Relaxed point defects in Ge (P43212)

Each is one defect in a periodic cell, named by the atoms that it adds and removes. Nearby atoms may have rearranged, and its site needn't be the most stable one. Unless it was free, the lattice is the bulk crystal's, which may come from another functional.

One interstitial H atom (Ge48H, charge +1), relaxed in r2SCAN:
49
Lattice="5.9481 5.9481 -7.0902 5.9481 -5.9481 -7.0902 -5.9481 5.9481 -7.0902" pbc="T T T"
Ge 5.415 5.464 -17.672
Ge 2.441 3.44 -15.966
Ge 8.401 3.439 -15.981
Ge 4.896 3.753 -15.982
Ge 2.422 9.385 -15.967
Ge 2.219 6.903 -15.892
Ge 6.393 0.784 -14.214
Ge 0.731 3.928 -14.205
Ge 6.687 3.937 -14.226
Ge 0.73 9.882 -14.196
Ge 0.498 0.469 -14.119
Ge 3.935 0.742 -14.112
Ge 9.935 0.755 -14.11
Ge 0.519 6.411 -14.122
Ge 3.996 6.704 -14.126
Ge 1.019 2.178 -12.426
Ge 6.989 2.267 -12.365
Ge 3.474 2.477 -12.427
Ge 1.032 8.119 -12.431
Ge 3.725 -1.007 -12.337
Ge 9.643 -0.981 -12.332
Ge 3.708 4.955 -12.349
Ge -0.759 1.998 -10.667
Ge 5.176 1.984 -10.654
Ge -0.746 7.954 -10.668
Ge 1.926 -0.817 -10.598
Ge 7.878 -0.798 -10.572
Ge 5.422 -0.497 -10.576
Ge 1.921 5.141 -10.597
Ge 5.406 5.44 -10.575
Ge -0.525 5.479 -10.593
Ge 4.909 -2.206 -8.881
Ge 2.477 3.41 -8.936
Ge 4.918 3.733 -8.876
Ge -1.083 3.773 -8.918
Ge 2.243 0.928 -8.819
Ge -3.755 6.91 -8.807
Ge 2.264 6.893 -8.826
Ge 0.72 3.602 -7.208
Ge 0.509 0.467 -7.043
Ge 4.007 0.762 -7.037
H 0.716 5.154 -6.457
Ge 3.501 -3.453 -5.351
Ge 3.511 2.488 -5.352
Ge 3.707 -0.974 -5.252
Ge -2.456 2.468 -5.345
Ge 1.067 2.05 -5.248
Ge -0.78 1.973 -3.551
Ge 1.921 -0.796 -3.492

One interstitial H atom (Ge48H, charge -1), loosely relaxed in r2SCAN:
49
Lattice="5.9481 5.9481 -7.0902 5.9481 -5.9481 -7.0902 -5.9481 5.9481 -7.0902" pbc="T T T"
Ge 5.447 5.442 -17.723
Ge 4.951 3.716 -16.059
Ge 2.486 3.413 -16.019
Ge 2.415 9.369 -15.989
Ge 8.406 3.473 -15.899
Ge 2.219 6.881 -15.936
Ge 0.768 3.891 -14.256
Ge 0.517 0.44 -14.165
Ge 4.017 0.761 -14.158
Ge 9.967 0.762 -14.194
Ge 0.527 6.369 -14.156
Ge 4.015 6.719 -14.179
Ge 0.692 9.847 -14.228
Ge 6.481 0.476 -14.142
Ge 6.554 3.951 -14.116
H 5.126 4.117 -13.311
Ge 3.787 4.9 -12.454
Ge 1.046 8.078 -12.458
Ge 3.709 -0.994 -12.383
Ge 9.688 -0.987 -12.41
Ge 1.005 2.143 -12.449
Ge 7.029 2.15 -12.426
Ge 3.444 2.432 -12.441
Ge -0.753 1.977 -10.685
Ge 5.203 1.979 -10.7
Ge -0.76 7.916 -10.725
Ge 1.96 -0.841 -10.594
Ge 7.894 -0.832 -10.636
Ge 5.428 -0.509 -10.618
Ge 1.916 5.168 -10.649
Ge -0.551 5.438 -10.596
Ge 5.39 5.458 -10.605
Ge 4.923 -2.226 -8.929
Ge 2.254 0.957 -8.854
Ge 2.415 3.456 -8.937
Ge -1.078 3.743 -8.897
Ge 4.875 3.737 -8.918
Ge -3.712 6.877 -8.83
Ge 2.221 6.921 -8.85
Ge 0.546 0.492 -7.092
Ge 4.006 0.722 -7.067
Ge 0.72 3.94 -7.149
Ge 3.526 -3.5 -5.367
Ge 1.046 2.187 -5.388
Ge -2.446 2.476 -5.388
Ge 3.506 2.487 -5.424
Ge 3.686 -1.012 -5.265
Ge -0.743 1.99 -3.625
Ge 1.898 -0.829 -3.518

One interstitial H atom (Ge48H, atomic moments summing to 0.6 μB), relaxed in r2SCAN:
49
Lattice="5.9481 5.9481 -7.0902 5.9481 -5.9481 -7.0902 -5.9481 5.9481 -7.0902" pbc="T T T"
Ge 5.416 5.477 -17.676
Ge 2.434 3.448 -15.971
Ge 8.406 3.46 -15.962
Ge 4.885 3.77 -15.985
Ge 2.418 9.399 -15.976
Ge 2.214 6.915 -15.899
Ge 6.408 0.857 -14.258
Ge 0.733 3.939 -14.202
Ge 6.671 3.928 -14.221
Ge 0.738 9.895 -14.194
Ge 0.498 0.481 -14.115
Ge 3.952 0.707 -14.132
Ge 9.939 0.767 -14.118
Ge 0.516 6.424 -14.125
Ge 3.99 6.679 -14.124
Ge 3.723 -1.033 -12.352
Ge 1.021 2.187 -12.416
Ge 3.481 2.437 -12.422
Ge 3.705 4.918 -12.353
Ge 1.037 8.13 -12.428
Ge 3.501 8.385 -12.419
Ge 9.646 -0.981 -12.342
Ge 6.981 2.272 -12.35
Ge -0.768 2.005 -10.657
Ge -0.747 7.962 -10.667
Ge 1.93 -0.814 -10.597
Ge 7.878 -0.789 -10.581
Ge 5.424 -0.532 -10.592
Ge 5.173 1.949 -10.629
Ge 1.93 5.125 -10.59
Ge 5.404 5.401 -10.576
Ge -0.515 5.489 -10.586
Ge 4.913 -2.222 -8.875
Ge 2.474 3.436 -8.887
Ge 4.922 3.7 -8.861
Ge -1.089 3.792 -8.903
Ge 2.315 6.902 -8.856
Ge 2.251 0.941 -8.838
Ge -3.765 6.92 -8.808
Ge 0.694 3.596 -7.177
Ge 0.508 0.481 -7.06
Ge 4.007 0.778 -7.049
H 0.708 5.181 -6.523
Ge 3.491 -3.447 -5.347
Ge 3.719 -0.968 -5.256
Ge 3.5 2.487 -5.346
Ge 1.053 2.036 -5.232
Ge 1.917 -0.782 -3.504
Ge -0.789 1.932 -3.511

Sb in place of one Ge atom (Ge47Sb, charge -1), loosely relaxed in r2SCAN:
48
Lattice="5.9481 5.9481 -7.0902 5.9481 -5.9481 -7.0902 -5.9481 5.9481 -7.0902" pbc="T T T"
Ge 5.408 5.45 -17.676
Ge 8.364 3.425 -15.968
Ge 2.435 9.411 -16.021
Ge 2.415 3.495 -15.907
Ge 4.896 3.796 -15.929
Ge 2.224 6.942 -15.919
Sb 0.526 0.597 -14.368
Ge 6.685 3.934 -14.178
Ge 0.674 3.966 -14.187
Ge 4.046 6.74 -14.175
Ge 0.738 9.793 -14.219
Ge 6.418 0.455 -14.08
Ge 9.809 0.722 -14.081
Ge 3.969 0.773 -14.086
Ge 0.552 6.482 -14.109
Ge 6.975 2.157 -12.386
Ge 1.024 2.253 -12.374
Ge 3.491 2.519 -12.431
Ge 3.732 5.002 -12.352
Ge 3.708 -0.991 -12.331
Ge 9.621 -1.008 -12.304
Ge 1.032 8.114 -12.32
Ge 1.911 -0.824 -10.596
Ge -0.768 1.972 -10.646
Ge 5.169 2.001 -10.63
Ge 1.945 5.166 -10.609
Ge -0.503 5.402 -10.602
Ge 5.423 5.471 -10.581
Ge 7.846 -0.78 -10.545
Ge 5.391 -0.47 -10.535
Ge -0.959 7.828 -10.464
Ge -3.099 7.027 -9.204
Ge 4.881 -2.226 -8.885
Ge 2.438 3.449 -8.883
Ge -1.055 3.726 -8.884
Ge 4.883 3.763 -8.874
Ge 2.276 0.955 -8.834
Ge 2.12 6.909 -8.799
Ge 0.556 0.478 -7.061
Ge 0.717 3.919 -7.128
Ge 4.037 0.777 -7.048
Ge -2.445 2.482 -5.389
Ge 3.48 -3.474 -5.322
Ge 3.708 -0.996 -5.278
Ge 1.052 2.163 -5.344
Ge 3.511 2.467 -5.331
Ge -0.745 2.002 -3.607
Ge 1.928 -0.764 -3.53

Sb in place of one Ge atom (Ge47Sb, atomic moments summing to 0.6 μB), relaxed in r2SCAN:
48
Lattice="5.9481 5.9481 -7.0902 5.9481 -5.9481 -7.0902 -5.9481 5.9481 -7.0902" pbc="T T T"
Ge 5.423 5.447 -17.689
Ge 8.379 3.448 -15.968
Ge 4.911 3.781 -15.954
Ge 2.451 9.392 -15.996
Ge 2.446 3.511 -15.925
Ge 2.217 6.922 -15.907
Sb 0.551 0.55 -14.28
Ge 6.685 3.94 -14.193
Ge 0.7 3.962 -14.198
Ge 0.727 9.764 -14.226
Ge 6.452 0.468 -14.101
Ge 9.827 0.744 -14.094
Ge 4.013 0.776 -14.095
Ge 0.518 6.458 -14.122
Ge 4.01 6.731 -14.143
Ge 6.979 2.173 -12.408
Ge 1.045 2.282 -12.358
Ge 3.507 2.516 -12.437
Ge 3.707 -0.99 -12.337
Ge 9.638 -1.006 -12.323
Ge 3.721 4.996 -12.341
Ge 1.015 8.09 -12.345
Ge 5.185 1.992 -10.653
Ge 1.927 -0.8 -10.587
Ge 7.86 -0.784 -10.57
Ge 5.406 -0.483 -10.56
Ge -0.764 1.974 -10.649
Ge 1.93 5.167 -10.595
Ge -0.53 5.422 -10.587
Ge 5.427 5.474 -10.578
Ge -0.881 7.881 -10.561
Ge -3.279 6.992 -9.087
Ge 4.891 -2.206 -8.882
Ge 2.437 3.451 -8.883
Ge -1.044 3.727 -8.881
Ge 4.89 3.747 -8.896
Ge 2.228 0.967 -8.819
Ge 2.157 6.925 -8.813
Ge 0.726 3.933 -7.12
Ge 0.521 0.478 -7.043
Ge 4.005 0.773 -7.048
Ge -2.463 2.48 -5.351
Ge 3.485 -3.466 -5.324
Ge 3.711 -0.994 -5.277
Ge 1.028 2.179 -5.343
Ge 3.484 2.469 -5.341
Ge -0.748 2.005 -3.586
Ge 1.931 -0.81 -3.531

Sb in place of one Ge atom (Ge119Sb, charge +1), relaxed in r2SCAN:
120
Lattice="0 0 -14.1804 5.9481 11.8962 -7.0902 11.8962 -5.9481 -7.0902" pbc="T T T"
Ge 13.859 5.192 -24.783
Ge 17.335 5.442 -24.821
Ge 14.107 1.012 -23.009
Ge 14.361 3.475 -23.046
Ge 14.108 6.948 -23.008
Ge 12.659 -1.966 -21.31
Ge 12.399 0.501 -21.274
Ge 9.926 0.762 -21.25
Ge 12.659 3.98 -21.313
Ge 12.399 6.446 -21.273
Ge 6.714 9.929 -21.307
Ge 9.926 6.706 -21.247
Ge 15.877 6.705 -21.236
Ge 12.906 -3.73 -19.555
Ge 9.426 -3.471 -19.526
Ge 9.666 -0.998 -19.473
Ge 6.963 2.217 -19.539
Ge 12.905 2.227 -19.547
Ge 9.43 2.483 -19.521
Ge 15.376 2.476 -19.514
Ge 15.623 4.946 -19.457
Ge 9.676 4.952 -19.462
Ge 6.961 8.17 -19.542
Ge 12.911 8.165 -19.543
Ge 9.432 8.424 -19.515
Ge 11.138 -3.992 -17.797
Ge 11.383 -0.472 -17.759
Ge 5.209 1.966 -17.757
Ge 11.136 1.987 -17.779
Ge 5.189 7.916 -17.776
Ge 11.143 7.919 -17.774
Ge 7.897 -0.753 -17.704
Ge 13.849 -0.74 -17.717
Ge 5.429 -0.499 -17.726
Ge 7.909 5.188 -17.695
Ge 13.857 5.195 -17.694
Ge 17.325 5.431 -17.715
Ge 5.44 5.451 -17.726
Ge 11.389 5.454 -17.734
Ge 10.805 -2.206 -16.085
Ge 8.358 -2.485 -15.969
Ge 4.934 -2.217 -15.991
Ge 8.416 3.476 -15.957
Ge 14.369 3.488 -15.953
Ge 4.938 3.735 -15.99
Ge 10.888 3.741 -15.994
Ge 8.418 9.409 -15.958
Ge 4.936 9.674 -15.995
Ge 2.216 1.008 -15.922
Ge 8.143 1.013 -15.936
Ge 14.13 1.024 -15.948
Ge 2.467 3.473 -15.949
Ge 8.156 6.949 -15.926
Ge 14.107 6.959 -15.927
Ge 6.697 -1.966 -14.21
Sb 12.65 -1.963 -14.165
Ge 0.501 0.499 -14.195
Ge 6.446 0.501 -14.189
Ge 12.351 0.685 -14.239
Ge 3.977 0.755 -14.151
Ge 6.713 3.98 -14.224
Ge 12.666 4.005 -14.222
Ge 6.452 6.446 -14.182
Ge 12.394 6.466 -14.189
Ge 3.981 6.709 -14.156
Ge 9.922 6.704 -14.157
Ge 15.873 6.703 -14.159
Ge 6.712 9.902 -14.228
Ge 9.878 0.765 -14.144
Ge 6.952 2.224 -12.46
Ge 12.905 8.173 -12.451
Ge 9.434 -3.469 -12.421
Ge 3.729 -1.001 -12.369
Ge 9.679 -0.997 -12.359
Ge 12.909 2.276 -12.424
Ge 3.48 2.477 -12.424
Ge 9.419 2.485 -12.411
Ge 15.383 2.48 -12.431
Ge 3.736 4.948 -12.381
Ge 9.679 4.952 -12.37
Ge 15.625 4.951 -12.373
Ge 6.96 8.163 -12.448
Ge 9.431 8.421 -12.424
Ge 5.197 1.964 -10.688
Ge 11.129 1.971 -10.672
Ge 5.188 7.915 -10.682
Ge 11.14 7.919 -10.681
Ge 11.099 -4.001 -10.637
Ge 1.958 -0.773 -10.604
Ge 7.908 -0.759 -10.598
Ge 13.857 -0.756 -10.587
Ge 5.439 -0.502 -10.639
Ge 11.391 -0.494 -10.633
Ge 7.914 5.195 -10.601
Ge 5.446 5.451 -10.65
Ge 11.389 5.453 -10.639
Ge 2.516 3.425 -8.979
Ge 8.409 -2.471 -8.859
Ge 4.94 -2.219 -8.902
Ge 10.879 -2.204 -8.89
Ge 8.415 3.478 -8.865
Ge 4.972 3.731 -8.913
Ge 10.886 3.738 -8.901
Ge 8.413 9.42 -8.86
Ge 4.942 9.666 -8.893
Ge 2.218 0.974 -8.822
Ge 8.159 1.013 -8.837
Ge 8.155 6.957 -8.83
Ge 6.708 -1.967 -7.128
Ge 0.502 0.465 -7.088
Ge 6.458 0.5 -7.093
Ge 3.988 0.748 -7.06
Ge 6.72 3.981 -7.121
Ge 6.449 6.448 -7.089
Ge 3.974 6.698 -7.062
Ge 3.727 -1.006 -5.276
Ge 3.522 2.473 -5.326
Ge 3.72 4.951 -5.268
Ge 1.071 2.029 -5.221
Ge 1.956 -0.758 -3.508

Sb in place of one Ge atom (Ge47Sb, charge +1), relaxed in HSE06:
48
Lattice="5.9481 5.9481 -7.0902 5.9481 -5.9481 -7.0902 -5.9481 5.9481 -7.0902" pbc="T T T"
Ge 5.431 5.455 -17.692
Ge 2.462 3.452 -15.985
Ge 8.418 3.468 -15.992
Ge 4.918 3.761 -15.977
Ge 2.411 9.394 -15.993
Ge 2.227 6.908 -15.918
Ge 6.445 0.657 -14.201
Ge 3.981 0.787 -14.153
Ge 9.96 0.78 -14.163
Ge 0.758 3.935 -14.214
Ge 6.706 3.93 -14.222
Ge 4.012 6.739 -14.153
Ge 0.744 9.895 -14.201
Ge 0.521 0.484 -14.146
Ge 0.537 6.422 -14.135
Ge 3.741 -0.969 -12.368
Ge 9.664 -0.962 -12.366
Ge 1.041 2.176 -12.439
Ge 7.002 2.209 -12.398
Ge 3.496 2.493 -12.447
Ge 3.726 4.976 -12.381
Ge 1.05 8.127 -12.435
Ge -0.748 1.986 -10.698
Ge 5.198 2.001 -10.668
Ge -0.733 7.97 -10.673
Ge 1.943 -0.8 -10.626
Ge 7.893 -0.794 -10.602
Ge 5.436 -0.483 -10.593
Ge 1.935 5.181 -10.635
Ge -0.516 5.494 -10.631
Ge 5.416 5.451 -10.598
Ge 2.494 3.402 -9.016
Ge -1.098 3.771 -8.986
Ge 4.925 -2.179 -8.882
Ge 4.933 3.753 -8.886
Ge 2.258 6.935 -8.861
Ge 2.23 0.932 -8.826
Ge -3.734 6.917 -8.835
Ge 0.52 0.466 -7.058
Ge 4.023 0.784 -7.071
Sb 0.74 3.936 -7.089
Ge 3.511 -3.454 -5.378
Ge -2.438 2.496 -5.362
Ge 3.537 2.496 -5.365
Ge 3.721 -0.967 -5.292
Ge 1.102 1.99 -5.212
Ge 1.93 -0.785 -3.53
Ge -0.78 1.988 -3.547

Sb in place of one Ge atom (Ge47Sb, charge -1), loosely relaxed in HSE06:
48
Lattice="5.9481 5.9481 -7.0902 5.9481 -5.9481 -7.0902 -5.9481 5.9481 -7.0902" pbc="T T T"
Ge 5.411 5.497 -17.638
Ge 2.44 3.456 -15.977
Ge 4.903 3.738 -15.983
Ge 2.302 6.943 -15.976
Ge 2.388 9.456 -16.047
Ge 6.504 0.732 -14.467
Ge 6.627 3.937 -14.188
Ge 0.755 3.951 -14.184
Ge 0.582 6.453 -14.214
Ge 4.046 6.743 -14.155
Ge 0.729 9.907 -14.222
Ge 0.492 0.497 -14.11
Ge 4.02 0.79 -14.14
Ge 9.929 0.804 -14.122
Ge 6.97 2.111 -12.475
Ge 1.083 8.124 -12.469
Ge 3.745 -0.962 -12.361
Ge 9.678 -0.967 -12.353
Ge 1.052 2.166 -12.393
Ge 3.514 2.491 -12.44
Ge 3.706 4.974 -12.37
Ge -0.786 2.025 -10.665
Ge 5.223 1.998 -10.675
Ge -0.714 7.999 -10.734
Ge 1.925 -0.753 -10.608
Ge 7.882 -0.801 -10.616
Ge 5.429 -0.477 -10.589
Ge 1.923 5.177 -10.634
Ge 5.385 5.418 -10.551
Ge -0.517 5.527 -10.638
Ge 2.683 7.022 -9.145
Ge -1.12 3.838 -8.957
Ge 2.443 3.452 -8.939
Ge 4.896 3.704 -8.862
Ge 2.422 -2.41 -8.838
Ge 4.903 -2.134 -8.848
Ge 2.223 0.979 -8.836
Ge -3.757 6.936 -8.779
Ge 4.078 0.81 -7.136
Ge 0.561 0.5 -7.03
Sb 0.665 3.956 -7
Ge 3.474 -3.405 -5.374
Ge -2.409 2.5 -5.358
Ge 3.531 2.494 -5.427
Ge 3.739 -0.916 -5.307
Ge 1.135 1.841 -5.032
Ge 1.913 -0.636 -3.587
Ge -1.056 1.872 -3.347

Sb in place of one Ge atom (Ge47Sb, atomic moments summing to 0.5 μB), relaxed in HSE06:
48
Lattice="5.9481 5.9481 -7.0902 5.9481 -5.9481 -7.0902 -5.9481 5.9481 -7.0902" pbc="T T T"
Ge 5.416 5.478 -17.669
Ge 2.45 3.471 -15.971
Ge 4.909 3.76 -15.976
Ge 2.406 9.439 -16.027
Ge 2.258 6.941 -15.948
Ge 6.488 0.679 -14.275
Ge 4.008 0.801 -14.167
Ge 9.962 0.799 -14.162
Ge 6.682 3.933 -14.215
Ge 0.746 3.957 -14.187
Ge 0.551 6.456 -14.163
Ge 0.748 9.911 -14.21
Ge 0.521 0.499 -14.135
Ge 4.015 6.737 -14.149
Ge 3.509 2.497 -12.453
Ge 3.764 -0.962 -12.391
Ge 9.663 -0.946 -12.364
Ge 1.048 2.175 -12.415
Ge 7.007 2.191 -12.422
Ge 3.705 4.977 -12.374
Ge 1.069 8.146 -12.441
Ge -0.777 2.004 -10.69
Ge 5.206 2.006 -10.676
Ge -0.722 7.992 -10.697
Ge 1.934 -0.764 -10.642
Ge 7.89 -0.784 -10.606
Ge 5.435 -0.476 -10.599
Ge 1.94 5.163 -10.622
Ge -0.506 5.522 -10.638
Ge 5.368 5.451 -10.556
Ge -1.102 3.809 -8.986
Ge 2.459 -2.436 -8.901
Ge 4.918 -2.156 -8.871
Ge 2.459 3.443 -8.928
Ge 4.913 3.725 -8.867
Ge 2.367 6.963 -8.934
Ge 2.218 0.96 -8.835
Ge -3.745 6.937 -8.825
Ge 0.525 0.473 -7.052
Ge 4.038 0.818 -7.097
Sb 0.649 3.934 -7.008
Ge 3.513 -3.414 -5.405
Ge -2.419 2.506 -5.368
Ge 3.537 2.518 -5.381
Ge 3.737 -0.932 -5.3
Ge 1.128 1.893 -5.132
Ge 1.9 -0.716 -3.566
Ge -0.838 1.974 -3.501

In in place of one Ge atom (Ge47In, charge -1), relaxed in r2SCAN:
48
Lattice="5.9481 5.9481 -7.0902 5.9481 -5.9481 -7.0902 -5.9481 5.9481 -7.0902" pbc="T T T"
Ge 5.42 5.468 -17.69
Ge 2.449 9.405 -16.06
Ge 2.455 3.433 -16.012
Ge 8.397 3.467 -15.998
Ge 4.921 3.735 -16.001
Ge 2.244 6.921 -15.916
Ge 0.773 9.873 -14.257
Ge 0.514 0.461 -14.158
Ge 9.94 0.745 -14.165
Ge 4.01 0.821 -14.156
Ge 0.745 3.927 -14.248
Ge 6.687 3.993 -14.242
Ge 4.041 6.765 -14.152
Ge 6.464 0.572 -14.121
Ge 0.547 6.413 -14.143
Ge 1.014 2.175 -12.46
Ge 6.975 2.275 -12.481
Ge 3.471 2.51 -12.451
Ge 1.065 8.125 -12.453
Ge 3.703 -0.95 -12.365
Ge 9.665 -0.999 -12.364
Ge 3.694 4.998 -12.373
Ge -0.783 2.004 -10.714
Ge 5.215 2.008 -10.72
Ge -0.707 7.918 -10.677
Ge 1.934 -0.761 -10.588
Ge 7.891 -0.784 -10.601
Ge 5.433 -0.473 -10.614
Ge 1.946 5.139 -10.588
Ge -0.517 5.426 -10.605
Ge 5.413 5.436 -10.608
Ge 4.908 -2.188 -8.912
Ge 2.528 3.488 -8.865
Ge -1.06 3.724 -8.923
Ge 4.95 3.719 -8.929
Ge 2.244 1.022 -8.832
Ge -3.723 6.898 -8.834
Ge 2.197 6.928 -8.829
Ge 4.027 0.783 -7.065
Ge 0.556 0.514 -7.049
In 0.729 3.94 -6.951
Ge 3.488 -3.467 -5.405
Ge 3.743 -0.986 -5.305
Ge -2.427 2.506 -5.349
Ge 3.521 2.458 -5.331
Ge 1.083 2.044 -5.217
Ge 1.922 -0.78 -3.573
Ge -0.755 1.959 -3.546

In in place of one Ge atom (Ge47In, charge +1), relaxed in r2SCAN:
48
Lattice="5.9481 5.9481 -7.0902 5.9481 -5.9481 -7.0902 -5.9481 5.9481 -7.0902" pbc="T T T"
Ge 5.385 5.482 -17.687
Ge 8.378 3.448 -15.992
Ge 2.428 3.468 -15.983
Ge 4.885 3.753 -15.995
Ge 2.445 9.441 -16.016
Ge 2.219 6.962 -15.914
Ge 0.735 3.971 -14.221
Ge 6.646 3.974 -14.231
Ge 4.009 6.792 -14.151
Ge 0.805 9.915 -14.185
Ge 0.507 0.495 -14.149
Ge 6.451 0.592 -14.111
Ge 3.997 0.817 -14.131
Ge 9.939 0.77 -14.145
Ge 0.538 6.453 -14.129
Ge 0.988 2.21 -12.46
Ge 6.962 2.292 -12.462
Ge 3.7 -0.961 -12.363
Ge 9.617 -0.974 -12.358
Ge 3.445 2.531 -12.425
Ge 3.729 5.012 -12.365
Ge 1.041 8.141 -12.414
Ge -0.796 2.007 -10.72
Ge 5.222 2.024 -10.657
Ge -0.752 7.939 -10.662
Ge 1.887 -0.807 -10.592
Ge 7.869 -0.754 -10.576
Ge 5.406 -0.479 -10.584
Ge 1.898 5.227 -10.586
Ge 5.418 5.448 -10.585
Ge -0.563 5.454 -10.602
Ge 2.653 3.222 -9.373
Ge -1.05 3.72 -8.951
Ge 4.881 -2.176 -8.88
Ge 4.981 3.771 -8.858
Ge -3.733 6.932 -8.821
Ge 2.199 6.922 -8.781
Ge 2.203 0.863 -8.737
Ge 0.504 0.493 -6.989
Ge 4.026 0.794 -7.035
In 0.501 3.934 -6.802
Ge 3.473 -3.444 -5.39
Ge 3.717 -0.976 -5.297
Ge -2.441 2.491 -5.316
Ge 3.507 2.491 -5.334
Ge 1.101 1.993 -5.16
Ge 1.919 -0.756 -3.557
Ge -0.777 1.966 -3.506

In in place of one Ge atom (Ge47In, atomic moments summing to 0.6 μB), relaxed in r2SCAN:
48
Lattice="5.9481 5.9481 -7.0902 5.9481 -5.9481 -7.0902 -5.9481 5.9481 -7.0902" pbc="T T T"
Ge 5.422 5.468 -17.702
Ge 2.442 9.412 -16.058
Ge 2.462 3.443 -16.007
Ge 4.924 3.737 -16.011
Ge 2.239 6.929 -15.927
Ge 0.518 0.47 -14.167
Ge 6.467 0.611 -14.154
Ge 4.01 0.809 -14.165
Ge 9.95 0.757 -14.167
Ge 0.759 3.934 -14.24
Ge 6.674 3.98 -14.238
Ge 0.783 9.882 -14.245
Ge 0.549 6.423 -14.147
Ge 4.022 6.766 -14.149
Ge 1.021 2.175 -12.464
Ge 6.982 2.27 -12.47
Ge 3.475 2.502 -12.46
Ge 1.059 8.126 -12.451
Ge 3.722 -0.967 -12.381
Ge 9.663 -0.996 -12.373
Ge 3.701 4.985 -12.367
Ge -0.779 2 -10.719
Ge 5.205 2.006 -10.717
Ge -0.709 7.92 -10.68
Ge 1.935 -0.761 -10.595
Ge 7.898 -0.782 -10.603
Ge 5.443 -0.479 -10.614
Ge 1.924 5.163 -10.581
Ge -0.535 5.43 -10.602
Ge 5.417 5.438 -10.611
Ge 2.463 -2.458 -8.897
Ge 4.917 -2.178 -8.906
Ge 2.556 3.456 -8.925
Ge -1.074 3.719 -8.935
Ge 4.972 3.728 -8.923
Ge 2.23 0.968 -8.776
Ge -3.72 6.902 -8.845
Ge 2.22 6.947 -8.835
Ge 0.526 0.506 -7.021
Ge 4.035 0.775 -7.048
In 0.663 3.936 -6.933
Ge 3.493 -3.466 -5.404
Ge 3.738 -0.993 -5.303
Ge -2.435 2.495 -5.341
Ge 3.528 2.464 -5.335
Ge 1.099 2.024 -5.201
Ge 1.921 -0.779 -3.577
Ge -0.769 1.961 -3.538
